Relaxed surfaces of Sr3As2S6 (R3c)

Miller indices refer to the conventional cell with roughly a = 11.3 Å, c = 14.5 Å. A slab's termination, or an adsorbate's site, needn't be the most stable one. Unless it was free, the lattice is the bulk crystal's, which may come from another functional.

A (11-20) slab (8 As, 24 S and 12 Sr atoms), relaxed in r2SCAN+rVV10:
44
Lattice="8.1722 0 0 0.6939 11.7796 0 0 0 26.7093" pbc="T T F"
As 3.462 5.519 7.609
As 1.709 2.161 7.734
S 1.481 6.478 7.906
S 2.675 0.311 8.539
S 3.286 3.526 8.836
S 7.985 2.389 8.948
S 4.824 6.584 9.087
Sr 2.443 9.031 9.153
Sr 5.458 0.614 9.839
Sr 7.717 5.217 9.827
S 8.23 10.396 9.853
Sr 1.204 0.686 11.128
S 1.417 7.356 11.339
S 4.285 10.25 11.289
Sr 3.515 5.232 11.382
Sr 6.98 8.898 12.004
S 4.164 2.433 12.093
S 0.915 3.701 12.1
S 6.802 0.366 12.522
S 6.282 5.911 12.478
As 2.269 8.18 13.307
As 4.619 11.298 13.315
As 6.008 2.29 13.403
As 8.358 5.408 13.394
S 1.849 0.021 14.231
S 3.063 6.255 14.187
S 8.597 8.323 14.616
S 5.348 9.59 14.61
Sr 2.547 3.009 14.705
Sr 7.948 11.122 15.327
S 5.156 1.467 15.371
S 8.024 4.36 15.42
Sr 5.637 6.576 15.581
S 3.797 4.506 16.856
Sr 1.719 6.504 16.871
Sr 3.978 11.107 16.882
S 0.391 0.694 17.622
Sr 6.182 3.141 17.556
S 4.245 8.279 17.762
S 7.719 9.415 17.873
S 7.108 6.201 18.17
S 5.22 0.589 18.804
As 6.142 8.051 18.975
As 7.895 11.409 19.1

A (11-20) slab (12 As, 36 S and 18 Sr atoms), relaxed in r2SCAN+rVV10 with the first 30 atoms held:
66
Lattice="8.1722 0 0 0.6939 11.7796 0 0 0 32.3639" pbc="T T F"
S 6.61 0.286 12.542
S 6.023 5.811 12.582
As 5.8 2.278 13.355
As 8.175 5.432 13.355
As 2.061 8.167 13.355
As 4.436 11.322 13.355
S 2.284 11.701 14.127
S 2.87 6.175 14.167
S 8.27 8.262 14.546
Sr 2.209 2.91 14.708
S 5.152 9.542 14.655
S 4.961 1.526 15.358
S 7.822 4.457 15.427
Sr 5.514 6.573 15.518
Sr 7.735 11.053 15.492
Sr 1.428 6.573 16.846
S 3.736 4.457 16.937
Sr 3.648 11.053 16.872
S 0.875 1.526 17.006
Sr 6.295 2.91 17.656
S 1.066 9.542 17.709
S 4.184 8.262 17.818
S 6.957 6.175 18.197
S 6.37 11.701 18.237
As 1.714 2.278 19.009
As 4.089 5.432 19.009
As 6.147 8.167 19.009
As 8.522 11.322 19.009
S 2.523 0.286 19.822
S 1.937 5.811 19.782
As 3.27 5.475 7.629
As 1.514 2.116 7.729
S 1.294 6.424 7.992
S 2.479 0.265 8.531
S 3.118 3.465 8.819
S 7.791 2.352 8.944
S 4.652 6.525 9.104
Sr 2.269 9.017 9.162
Sr 5.264 0.558 9.847
Sr 7.473 5.161 9.847
S 8.026 10.334 9.817
Sr 0.991 0.625 11.122
S 4.108 10.254 11.312
Sr 3.286 5.175 11.364
S 1.252 7.371 11.371
Sr 6.744 8.88 11.994
S 3.94 2.376 12.077
S 0.697 3.667 12.09
S 8.026 2.376 20.287
S 4.783 3.667 20.273
Sr 2.658 8.88 20.37
Sr 7.372 5.175 21
S 5.338 7.371 20.993
S 8.194 10.254 21.052
Sr 5.078 0.625 21.242
Sr 1.178 0.558 22.517
Sr 3.387 5.161 22.517
S 3.94 10.334 22.547
Sr 6.355 9.017 23.202
S 0.566 6.525 23.26
S 3.705 2.352 23.42
S 7.204 3.465 23.545
S 6.565 0.265 23.833
S 5.381 6.424 24.372
As 5.6 2.116 24.635
As 7.356 5.475 24.735
